Relaxed structures from a DFT study of interstitial C next to interstitial H in Si (Fd-3m)

They can include metastable forms and reference structures, such as a clean host or a free molecule. Learned potentials proposed many of the starting structures, and made any amorphous part.

A periodic cell (CHSi256, charge +1), relaxed in HSE06:
258
Lattice="-10.8781 10.8781 10.8781 10.8781 -10.8781 10.8781 10.8781 10.8781 -10.8781" pbc="T T T"
Si 10.873 8.162 -8.155
Si 8.149 10.869 -8.147
Si 9.49 6.825 -6.799
Si 12.236 9.518 -6.794
Si 9.516 12.236 -6.788
Si 6.797 14.956 -6.794
Si 6.942 9.665 -6.488
Si 10.857 5.451 -5.442
Si 5.454 5.393 -5.345
Si 8.244 8.141 -5.297
Si 5.42 10.965 -5.295
Si 9.513 4.085 -4.075
Si 12.231 6.802 -4.077
Si 4.082 14.951 -4.077
Si 4.067 4.048 -4.022
Si 6.803 6.794 -4.015
Si 4.074 9.524 -4.015
Si 9.58 9.539 -3.995
Si 6.819 12.301 -3.994
Si 5.447 2.701 -2.686
Si 10.878 2.721 -2.721
Si 2.714 5.434 -2.685
Si 8.17 5.426 -2.683
Si 13.595 5.438 -2.722
Si 5.44 8.16 -2.673
Si 10.917 8.154 -2.668
Si 2.705 10.89 -2.682
Si 8.169 10.889 -2.678
Si 5.433 13.638 -2.667
Si 9.529 1.358 -1.355
Si 12.238 4.076 -1.357
Si 17.675 4.076 -1.362
Si 1.356 14.958 -1.357
Si 4.077 1.347 -1.342
Si 1.351 4.071 -1.341
Si 6.804 4.068 -1.333
Si 4.075 6.795 -1.329
Si 9.529 6.797 -1.335
Si 1.348 9.524 -1.333
Si 6.804 9.525 -1.329
Si 4.077 12.249 -1.335
Si 5.443 -0.008 0.008
Si 2.714 2.71 0.011
Si 8.172 2.707 0.013
Si 13.606 2.713 -0.005
Si 19.03 2.705 -0.001
Si -0.01 5.435 0.011
Si 5.441 5.431 0.018
Si 10.89 5.432 0.012
Si 16.317 5.436 -0.003
Si 2.711 8.161 0.018
Si 8.165 8.156 0.018
Si -0.013 10.892 0.013
Si 5.436 10.885 0.018
Si 2.711 13.61 0.013
Si 2.716 19.037 -0.003
Si 1.349 1.348 1.363
Si 12.321 1.284 1.363
Si 17.654 1.345 1.355
Si 6.805 1.35 1.366
Si 9.554 4.046 1.368
Si 4.076 4.07 1.368
Si 14.961 4.073 1.358
Si 1.35 6.796 1.368
Si 6.808 6.788 1.371
Si 12.249 6.796 1.366
Si 4.068 9.528 1.371
Si 9.526 9.52 1.369
Si 6.799 12.246 1.369
Si 1.326 12.274 1.368
Si 4.075 14.97 1.366
Si 1.353 17.681 1.358
Si 5.44 -2.711 2.722
Si 10.883 -2.722 2.722
Si 13.735 -0.133 2.697
Si 2.716 -0.008 2.717
Si 8.168 -0.008 2.722
Si -0.007 2.713 2.72
Si 5.442 2.711 2.72
Si 10.934 2.668 2.714
Si 16.32 2.716 2.723
Si 2.715 5.435 2.721
Si 8.181 5.418 2.718
Si 13.607 5.433 2.722
Si -0.009 8.162 2.72
Si 5.439 8.159 2.719
Si 10.888 8.157 2.721
Si 2.698 10.901 2.718
Si 8.164 10.884 2.721
Si 5.437 13.609 2.721
Si -0.052 13.654 2.714
Si 2.712 16.328 2.722
Si 16.353 -2.679 3.437
Si 4.076 -4.067 4.075
Si 9.521 -4.075 4.086
Si 6.804 -1.362 4.081
Si 12.268 -1.38 4.073
Si 4.079 1.349 4.072
Si 9.539 1.346 4.073
Si 14.983 1.332 4.079
Si 1.354 4.074 4.076
Si 6.808 4.07 4.073
Si 12.254 4.063 4.076
Si -1.371 6.799 4.072
Si 4.078 6.798 4.073
Si 9.529 6.791 4.073
Si -4.082 9.524 4.081
Si 1.35 9.528 4.073
Si 6.801 9.521 4.073
Si 4.071 12.25 4.073
Si -1.375 12.259 4.073
Si 1.342 14.975 4.076
Si 14.846 -4.189 4.253
Si 5.441 -5.421 5.427
Si 10.878 -5.434 5.448
Si 2.717 -2.718 5.444
Si 8.162 -2.717 5.446
Si 0.005 -0.001 5.449
Si 5.439 -0.007 5.434
Si 10.901 -0.009 5.433
Si -2.722 2.725 5.449
Si 2.717 2.709 5.425
Si 8.171 2.708 5.426
Si 13.609 2.699 5.436
Si -5.439 5.438 5.444
Si -0.012 5.438 5.425
Si 5.443 5.434 5.423
Si 10.89 5.429 5.428
Si -2.727 8.16 5.434
Si 2.714 8.163 5.423
Si 8.165 8.157 5.423
Si -5.437 10.882 5.446
Si -0.012 10.892 5.426
Si 5.436 10.886 5.423
Si -2.73 13.621 5.433
Si 2.708 13.61 5.428
Si 13.55 -2.704 5.534
Si 9.518 -6.798 6.802
Si 6.8 -4.077 6.802
Si 4.081 -1.36 6.8
Si 9.528 -1.358 6.8
Si 1.364 1.362 6.802
Si 6.806 1.35 6.783
Si 12.243 1.356 6.803
Si -1.358 4.084 6.802
Si 4.081 4.067 6.77
Si 9.526 4.07 6.783
Si -4.08 6.801 6.8
Si 1.346 6.801 6.77
Si 6.803 6.797 6.777
Si 12.261 6.794 6.773
Si -6.798 9.52 6.802
Si -1.37 9.526 6.783
Si 4.077 9.523 6.777
Si 9.532 9.521 6.769
Si -4.078 12.249 6.8
Si 1.35 12.246 6.783
Si 6.801 12.252 6.769
Si 4.074 14.981 6.773
Si 12.205 -4.091 6.857
Si 5.439 2.708 8.13
Si 2.699 5.419 8.104
Si 8.164 5.435 8.13
Si -0.012 8.159 8.13
Si 5.439 8.16 8.127
Si 10.911 8.167 8.112
Si 2.715 10.884 8.13
Si 8.173 10.893 8.111
Si 5.447 13.631 8.113
Si 10.878 -8.158 8.161
Si 8.159 -5.439 8.163
Si 5.44 -2.718 8.16
Si 10.858 -2.711 8.192
Si 2.724 0.001 8.161
Si 8.164 0.006 8.157
Si -0.002 2.718 8.159
Si 10.879 2.72 8.157
Si -2.72 5.444 8.161
Si 13.596 5.438 8.156
Si -5.438 8.161 8.16
Si -8.159 10.879 8.163
Si -2.714 10.884 8.157
Si 4.054 6.774 9.44
Si 9.573 6.785 9.444
Si 4.065 12.293 9.444
Si 4.08 -4.08 9.517
Si 9.505 -4.081 9.536
Si 1.388 -1.353 9.549
Si 6.802 -1.356 9.515
Si -1.349 1.371 9.543
Si 4.086 1.364 9.512
Si 9.516 1.371 9.523
Si -4.074 4.108 9.549
Si 1.361 4.081 9.507
Si 6.804 4.061 9.478
Si -6.8 6.8 9.517
Si -1.357 6.806 9.512
Si -4.076 9.522 9.516
Si 1.341 9.524 9.478
Si 6.817 9.537 9.453
Si 12.233 9.517 9.516
Si 9.513 12.233 9.509
Si 5.386 5.391 10.79
Si 2.671 8.106 10.79
Si 8.228 8.16 10.755
Si 5.44 10.948 10.755
Si 2.739 -2.721 10.895
Si 8.15 -2.715 10.886
Si 0.009 0.002 10.892
Si 5.443 0.006 10.875
Si -2.718 2.729 10.892
Si 2.714 2.718 10.868
Si 8.149 2.737 10.878
Si -0.003 5.435 10.868
Si 10.871 5.448 10.873
Si -5.442 5.46 10.895
Si -2.714 8.164 10.875
Si 0.017 10.869 10.878
Si 10.862 10.872 10.877
Si 6.706 6.883 11.985
Si 4.164 9.425 11.986
Si 9.506 -6.809 12.241
Si 6.793 -4.081 12.237
Si 4.094 -1.355 12.243
Si 9.508 -1.353 12.244
Si 1.367 1.364 12.243
Si 6.796 1.37 12.236
Si -1.356 4.087 12.243
Si 4.079 4.069 12.228
Si 9.442 4.162 12.24
Si -4.075 6.815 12.243
Si 1.349 6.799 12.228
Si -6.801 9.514 12.237
Si -1.351 9.517 12.236
Si 9.503 9.496 12.233
C 5.695 8.413 12.543
H 6.471 9.189 12.491
Si 8.15 -5.442 13.595
Si 5.446 -2.718 13.6
Si 2.731 0.005 13.597
Si 8.15 0.01 13.6
Si 0.008 2.728 13.597
Si 5.436 2.725 13.6
Si 2.713 5.433 13.574
Si -2.715 5.451 13.597
Si 8.026 5.576 13.574
Si 4.091 -4.081 14.953
Si 1.372 -1.358 14.951
Si -1.352 1.368 14.952
Si 4.083 1.363 14.964
Si -4.078 4.093 14.951
Si 1.364 4.084 14.968
Si 6.778 4.111 14.951
Si 2.737 -2.717 16.305
Si 0.013 0.007 16.302
Si -2.714 2.733 16.302
Si 2.724 2.72 16.326
Si 1.36 1.36 17.68

A periodic cell (CHSi256, net moment 1 μB), relaxed in HSE06:
258
Lattice="-10.8781 10.8781 10.8781 10.8781 -10.8781 10.8781 10.8781 10.8781 -10.8781" pbc="T T T"
Si 10.865 8.161 -8.159
Si 9.48 6.822 -6.804
Si 12.228 9.516 -6.796
Si 9.505 12.229 -6.788
Si 6.796 14.95 -6.795
Si 6.915 9.649 -6.495
Si 5.445 5.391 -5.356
Si 10.851 5.454 -5.446
Si 13.591 8.16 -5.435
Si 10.875 10.873 -5.428
Si 5.44 16.312 -5.435
Si 8.231 8.149 -5.318
Si 5.45 10.973 -5.29
Si 9.512 4.086 -4.075
Si 12.226 6.803 -4.078
Si 4.082 14.946 -4.08
Si 4.074 4.048 -4.019
Si 6.8 6.794 -4.03
Si 4.078 9.52 -4.037
Si 9.569 9.53 -4
Si 6.814 12.314 -3.974
Si 5.443 2.698 -2.681
Si 10.877 2.722 -2.722
Si 2.712 5.431 -2.684
Si 8.164 5.431 -2.689
Si 13.592 5.44 -2.724
Si 5.438 8.16 -2.684
Si 10.913 8.158 -2.668
Si 2.714 10.882 -2.693
Si 8.169 10.89 -2.678
Si 5.434 13.65 -2.655
Si 9.532 1.356 -1.354
Si 12.239 4.074 -1.356
Si 17.674 4.075 -1.362
Si 4.076 1.343 -1.338
Si 1.352 4.069 -1.34
Si 6.805 4.069 -1.335
Si 4.076 6.796 -1.335
Si 9.527 6.796 -1.337
Si 1.35 9.526 -1.336
Si 6.802 9.522 -1.334
Si 4.075 12.247 -1.337
Si 5.442 -0.011 0.01
Si 10.901 -0.003 0.004
Si 2.711 2.706 0.014
Si 8.172 2.708 0.012
Si 13.601 2.708 -0.002
Si 19.027 2.701 0
Si -0.012 5.432 0.012
Si 5.44 5.432 0.015
Si 10.888 5.431 0.01
Si 16.314 5.434 -0.003
Si 2.712 8.16 0.015
Si 8.164 8.157 0.015
Si -0.012 10.892 0.012
Si 5.437 10.884 0.015
Si 2.711 13.608 0.011
Si 2.714 19.035 -0.004
Si 1.344 1.346 1.365
Si 6.806 1.349 1.365
Si 12.334 1.272 1.378
Si 17.653 1.338 1.352
Si 9.555 4.045 1.369
Si 4.075 4.07 1.367
Si 14.96 4.069 1.357
Si 1.35 6.796 1.367
Si 6.807 6.789 1.369
Si 12.249 6.794 1.365
Si 4.068 9.528 1.369
Si 9.525 9.519 1.368
Si 6.799 12.246 1.368
Si 1.325 12.276 1.369
Si 4.074 14.97 1.365
Si 1.349 17.682 1.356
Si 5.44 -2.709 2.725
Si 10.89 -2.72 2.723
Si 13.778 -0.174 2.69
Si 2.712 -0.01 2.717
Si 8.172 -0.008 2.721
Si 19.011 -0.021 2.743
Si -0.013 2.709 2.725
Si 5.442 2.71 2.719
Si 10.937 2.666 2.709
Si 16.318 2.709 2.722
Si 2.714 5.434 2.72
Si 8.181 5.418 2.715
Si 13.607 5.429 2.721
Si -0.01 8.162 2.719
Si 5.439 8.159 2.718
Si 10.889 8.157 2.72
Si 2.698 10.901 2.716
Si 8.164 10.884 2.72
Si 5.437 13.609 2.72
Si -0.054 13.656 2.711
Si 2.709 16.328 2.721
Si 16.106 -2.451 3.452
Si 4.074 -4.066 4.074
Si 9.527 -4.075 4.086
Si 6.806 -1.36 4.083
Si 12.291 -1.394 4.073
Si 4.077 1.347 4.07
Si 9.545 1.343 4.073
Si 14.995 1.312 4.079
Si 1.351 4.072 4.075
Si 6.81 4.068 4.072
Si 12.256 4.057 4.076
Si -1.372 6.798 4.071
Si 4.078 6.797 4.072
Si 9.53 6.789 4.072
Si 1.35 9.528 4.072
Si 6.801 9.521 4.072
Si 4.07 12.25 4.072
Si -1.376 12.26 4.073
Si 1.339 14.976 4.076
Si 14.862 -4.18 4.262
Si 5.44 -5.419 5.424
Si 8.166 -2.717 5.445
Si 5.439 -0.006 5.435
Si 10.914 -0.018 5.422
Si 2.716 2.706 5.423
Si 8.175 2.705 5.424
Si 13.617 2.688 5.426
Si -0.012 5.438 5.425
Si 5.444 5.432 5.422
Si 10.892 5.426 5.427
Si -2.728 8.16 5.433
Si 2.715 8.163 5.423
Si 8.166 8.155 5.422
Si -5.438 10.885 5.446
Si -0.013 10.892 5.424
Si 5.436 10.886 5.422
Si -2.732 13.624 5.43
Si 2.707 13.612 5.426
Si 10.88 -5.432 5.455
Si 13.546 -2.738 5.538
Si -2.725 2.723 5.455
Si 9.517 -6.798 6.802
Si 6.801 -4.077 6.8
Si 4.078 -1.36 6.799
Si 9.535 -1.358 6.796
Si 1.36 1.359 6.8
Si 6.806 1.351 6.783
Si 12.247 1.351 6.799
Si -1.359 4.084 6.801
Si 4.08 4.064 6.767
Si 9.527 4.069 6.783
Si -4.08 6.799 6.8
Si 1.346 6.801 6.77
Si 6.803 6.796 6.777
Si 12.26 6.794 6.772
Si -6.798 9.521 6.801
Si -1.372 9.526 6.781
Si 4.077 9.523 6.777
Si 9.534 9.521 6.766
Si 1.349 12.247 6.782
Si -4.079 12.252 6.801
Si 6.8 12.253 6.769
Si 4.073 14.985 6.769
Si 12.194 -4.087 6.876
Si 5.44 2.709 8.131
Si 2.7 5.417 8.102
Si 8.165 5.433 8.13
Si -0.013 8.162 8.129
Si 5.44 8.16 8.127
Si 10.91 8.165 8.112
Si 2.714 10.886 8.129
Si 8.176 10.893 8.107
Si 5.444 13.635 8.109
Si 10.878 -8.159 8.162
Si 8.157 -5.439 8.164
Si 5.44 -2.718 8.159
Si 10.848 -2.713 8.205
Si 2.723 0.002 8.162
Si 8.167 0.004 8.153
Si -0.002 2.718 8.159
Si 10.882 2.717 8.153
Si -2.718 5.445 8.163
Si 13.597 5.435 8.153
Si -5.438 8.161 8.16
Si -8.16 10.878 8.164
Si -2.715 10.886 8.156
Si 4.055 6.769 9.438
Si 9.57 6.788 9.445
Si 6.824 9.537 9.448
Si 4.065 12.299 9.44
Si 4.079 -4.08 9.515
Si 9.497 -4.081 9.544
Si 1.387 -1.354 9.55
Si 6.803 -1.356 9.513
Si -1.348 1.369 9.543
Si 4.084 1.366 9.513
Si 9.516 1.371 9.521
Si 1.362 4.081 9.507
Si 6.802 4.065 9.48
Si 12.234 4.079 9.519
Si -6.801 6.799 9.515
Si -1.354 6.807 9.514
Si -4.075 9.522 9.515
Si 1.339 9.526 9.476
Si 12.23 9.518 9.517
Si 9.512 12.232 9.509
Si -4.074 4.117 9.558
Si 5.444 10.952 10.735
Si 5.396 5.401 10.795
Si 2.672 8.107 10.778
Si 8.216 8.149 10.756
Si 2.739 -2.721 10.895
Si 8.143 -2.716 10.891
Si 0.011 0.005 10.895
Si 5.444 0.007 10.873
Si -2.716 2.731 10.893
Si 2.718 2.723 10.873
Si 8.151 2.738 10.875
Si 0.004 5.439 10.871
Si 10.869 5.446 10.87
Si -5.441 5.466 10.901
Si -2.712 8.166 10.876
Si 10.856 10.868 10.881
Si 6.692 6.899 12.011
Si 4.185 9.417 11.952
Si 9.505 -6.812 12.241
Si 6.789 -4.082 12.24
Si 4.095 -1.354 12.242
Si 9.507 -1.352 12.243
Si 1.369 1.368 12.245
Si 6.796 1.372 12.234
Si -1.352 4.089 12.243
Si 4.079 4.081 12.23
Si 9.438 4.165 12.242
Si -4.074 6.82 12.248
Si 1.36 6.801 12.23
Si -6.803 9.512 12.238
Si -1.345 9.517 12.236
Si 9.489 9.494 12.231
H 6.456 9.181 12.507
C 5.681 8.402 12.551
Si 8.148 -5.445 13.596
Si 5.443 -2.718 13.602
Si 2.733 0.007 13.597
Si 8.149 0.012 13.599
Si 0.011 2.732 13.602
Si 5.437 2.731 13.599
Si 2.724 5.445 13.592
Si -2.712 5.453 13.598
Si 8.018 5.581 13.562
Si 1.374 -1.357 14.949
Si -4.077 4.094 14.949
Si 6.781 4.116 14.948
Si 4.089 -4.084 14.953
Si 6.795 -1.353 14.959
Si -1.352 1.369 14.951
Si 4.084 1.368 14.963
Si 1.368 4.091 14.969
Si 2.736 -2.718 16.304
Si 0.015 0.007 16.3
Si -2.715 2.733 16.302
Si 2.726 2.724 16.329
Si 1.361 1.361 17.679

A periodic cell (CHSi256, charge -1), relaxed in HSE06:
258
Lattice="-10.8781 10.8781 10.8781 10.8781 -10.8781 10.8781 10.8781 10.8781 -10.8781" pbc="T T T"
Si 12.231 9.516 -6.802
Si 9.502 12.239 -6.818
Si 8.156 8.143 -5.455
Si 10.85 10.877 -5.464
Si 13.595 8.159 -5.441
Si 14.977 4.086 -4.06
Si 6.79 6.784 -4.098
Si 12.234 6.797 -4.08
Si 4.092 9.519 -4.09
Si 9.507 9.509 -4.092
Si 6.8 12.241 -4.089
Si 4.095 14.971 -4.092
Si 16.328 2.721 -2.702
Si 2.72 5.436 -2.721
Si 8.151 5.423 -2.738
Si 13.597 5.442 -2.716
Si 5.444 8.149 -2.73
Si 10.855 8.144 -2.726
Si 2.746 10.882 -2.733
Si 8.153 10.874 -2.729
Si 5.446 13.606 -2.729
Si 2.736 16.326 -2.73
Si 1.355 4.082 -1.357
Si 6.801 4.065 -1.369
Si 12.232 4.079 -1.363
Si 4.098 6.781 -1.364
Si 9.501 6.781 -1.369
Si 1.422 9.49 -1.377
Si 6.798 9.511 -1.366
Si 12.197 9.504 -1.366
Si 4.095 12.242 -1.364
Si 9.506 12.239 -1.367
Si 1.388 14.967 -1.367
Si 14.968 1.359 -1.345
Si 20.379 1.356 -1.34
Si 5.446 0.017 -0.005
Si 2.719 2.72 -0.001
Si 8.16 2.712 -0.003
Si 13.595 2.722 0
Si 0.004 5.447 0.005
Si 5.45 5.423 -0.001
Si 10.856 5.422 -0.002
Si 2.756 8.138 0.001
Si 8.151 8.148 -0.003
Si 13.543 8.134 -0.001
Si 0.087 10.839 -0.024
Si 5.446 10.875 -0.002
Si 10.856 10.875 0
Si 2.738 13.603 -0.004
Si 0.083 16.393 -0.025
Si -1.296 9.497 1.319
Si 4.098 -1.336 1.361
Si 9.492 -1.329 1.36
Si 1.36 1.36 1.36
Si 6.792 1.374 1.362
Si 12.237 1.362 1.362
Si 17.671 1.359 1.361
Si -1.353 4.086 1.366
Si 4.081 4.075 1.362
Si 9.508 4.069 1.364
Si 14.95 4.088 1.36
Si 1.382 6.794 1.362
Si 6.8 6.788 1.365
Si 12.201 6.781 1.361
Si 4.098 9.51 1.366
Si 9.504 9.511 1.361
Si 1.389 12.239 1.36
Si 6.802 12.241 1.357
Si -1.181 15.045 1.372
Si 4.095 14.963 1.356
Si 1.413 17.72 1.359
Si -2.543 11.014 2.577
Si 5.448 -2.704 2.722
Si 10.836 -2.679 2.724
Si 2.719 0.003 2.724
Si 8.147 0.025 2.729
Si 13.598 -0.001 2.718
Si 19.032 -0.007 2.705
Si 0.006 2.723 2.725
Si 5.435 2.723 2.73
Si 10.881 2.723 2.726
Si 16.317 2.726 2.712
Si 2.732 5.435 2.729
Si 8.153 5.428 2.731
Si -2.715 5.453 2.716
Si 13.594 5.453 2.719
Si 5.448 8.147 2.733
Si 10.853 8.146 2.728
Si 0.028 8.156 2.718
Si 2.741 10.876 2.723
Si 8.149 10.87 2.726
Si 5.446 13.6 2.722
Si 2.747 16.332 2.719
Si 0.001 19.03 2.714
Si 0.077 13.617 2.753
Si 4.093 -4.067 4.082
Si 9.503 -4.067 4.085
Si 12.231 -1.352 4.082
Si 17.677 -1.369 4.068
Si 6.797 -1.345 4.09
Si 4.075 1.362 4.09
Si 9.518 1.372 4.092
Si 14.966 1.361 4.068
Si 1.368 4.082 4.091
Si 6.797 4.072 4.099
Si 12.238 4.09 4.085
Si -1.356 6.82 4.071
Si 4.097 6.783 4.1
Si 9.507 6.787 4.097
Si 1.386 9.514 4.085
Si 6.807 9.498 4.1
Si 12.209 9.511 4.083
Si -1.258 12.227 4.116
Si 4.098 12.233 4.088
Si 9.504 12.235 4.084
Si 1.417 14.969 4.102
Si -1.362 17.652 4.065
Si 5.446 -5.429 5.448
Si 8.154 -2.708 5.45
Si 13.595 -2.714 5.44
Si 10.881 0.01 5.447
Si 16.326 -0.001 5.426
Si -2.724 2.727 5.427
Si 13.619 2.728 5.422
Si -0.001 5.452 5.438
Si 2.735 8.149 5.446
Si 13.589 8.163 5.435
Si -2.726 8.251 5.352
Si 10.856 10.873 5.449
Si -2.719 13.576 5.401
Si 8.151 13.597 5.447
Si 0.009 16.31 5.433
Si 10.85 -5.431 5.455
Si 5.435 0.006 5.454
Si 2.727 2.724 5.462
Si 8.164 2.724 5.464
Si 5.452 5.428 5.475
Si 10.865 5.429 5.459
Si 8.145 8.123 5.478
Si 0.062 10.874 5.477
Si 5.447 10.866 5.451
Si 2.758 13.6 5.459
Si -4.07 6.861 6.741
Si 9.498 -6.794 6.814
Si 6.791 -4.062 6.812
Si 12.236 -4.08 6.798
Si 4.059 -1.352 6.802
Si 9.522 -1.355 6.809
Si 1.311 1.366 6.765
Si 6.795 1.364 6.816
Si 12.27 1.368 6.78
Si -1.37 4.093 6.788
Si 4.11 4.058 6.843
Si 9.496 4.096 6.84
Si 1.37 6.793 6.806
Si 12.235 6.8 6.799
Si -1.351 9.526 6.786
Si 4.095 9.501 6.814
Si 9.509 9.506 6.809
Si -4.079 12.239 6.781
Si 1.401 12.242 6.824
Si 6.799 12.233 6.811
Si -1.366 14.944 6.772
Si 6.831 6.734 6.869
Si 2.628 -0.015 8.113
Si 10.925 2.737 8.123
Si -2.729 5.48 8.12
Si -5.436 8.177 8.139
Si -2.715 10.884 8.145
Si -5.442 13.594 8.146
Si 0 13.597 8.148
Si 10.846 -8.154 8.186
Si 8.148 -5.428 8.17
Si 5.429 -2.7 8.172
Si 10.889 -2.718 8.162
Si 8.164 0.005 8.17
Si -0.021 2.728 8.15
Si 5.433 2.663 8.229
Si 2.727 5.428 8.172
Si 5.449 8.127 8.171
Si 10.867 8.146 8.167
Si 0.001 8.159 8.152
Si 2.743 10.871 8.176
Si 8.154 10.869 8.171
Si 8.082 5.3 8.304
Si 6.8 -6.79 9.535
Si 4.068 -4.07 9.526
Si 9.519 -4.071 9.52
Si 6.786 -1.336 9.538
Si 3.971 1.313 9.469
Si 9.653 1.303 9.457
Si -4.075 4.104 9.495
Si 1.342 4.078 9.518
Si -6.785 6.813 9.506
Si -1.369 6.809 9.509
Si 4.107 6.76 9.541
Si 9.501 6.767 9.501
Si -4.08 9.531 9.507
Si 1.368 9.511 9.519
Si 6.797 9.501 9.527
Si -6.803 12.24 9.51
Si -1.354 12.235 9.512
Si 6.753 3.749 9.854
Si 5.27 -0.069 10.821
Si 8.156 -8.154 10.895
Si 5.433 -5.427 10.883
Si 8.159 -2.708 10.875
Si -2.727 2.732 10.865
Si 2.692 2.719 10.88
Si -0.019 5.448 10.873
Si 5.428 5.375 10.938
Si -5.432 5.45 10.87
Si 2.725 8.141 10.878
Si 8.164 8.137 10.875
Si -8.124 8.191 10.871
Si -2.725 8.172 10.872
Si -10.875 10.875 10.878
Si 0.005 10.877 10.876
Si 5.442 10.87 10.884
Si 8.532 2.616 10.988
Si 6.066 1.857 11.793
Si 6.798 -4.064 12.237
Si 4.01 -1.404 12.244
Si 1.332 1.362 12.237
Si -1.372 4.085 12.236
Si -4.079 6.81 12.236
Si 6.796 6.783 12.234
Si 1.293 6.853 12.234
Si 4.076 9.51 12.239
Si 9.518 9.508 12.229
Si 3.923 4.171 12.278
C 7.819 1.63 12.437
H 7.871 2.404 13.217
Si 5.444 -2.686 13.585
Si 2.677 -0.009 13.601
Si -0.023 2.721 13.601
Si -2.726 5.447 13.599
Si 8.165 5.408 13.57
Si 2.601 5.516 13.62
Si 5.437 8.146 13.594
Si 5.151 2.807 13.682
Si 6.83 -1.211 14.81
Si 6.799 -6.786 14.947
Si 4.086 -4.055 14.948
Si 6.76 4.043 14.915
Si 3.97 1.348 15.025
Si -4.08 4.085 14.963
Si 1.314 4.09 14.974
Si 4.059 6.801 14.952
Si 5.445 -5.417 16.302
Si 5.441 0.018 16.282
Si 5.429 5.423 16.294
Si 2.646 2.726 16.361
Si 4.084 -1.348 17.652
Si 1.31 1.362 17.709
Si 4.068 4.073 17.669
Si 2.716 0.005 19.024
Si 1.362 -1.361 20.388
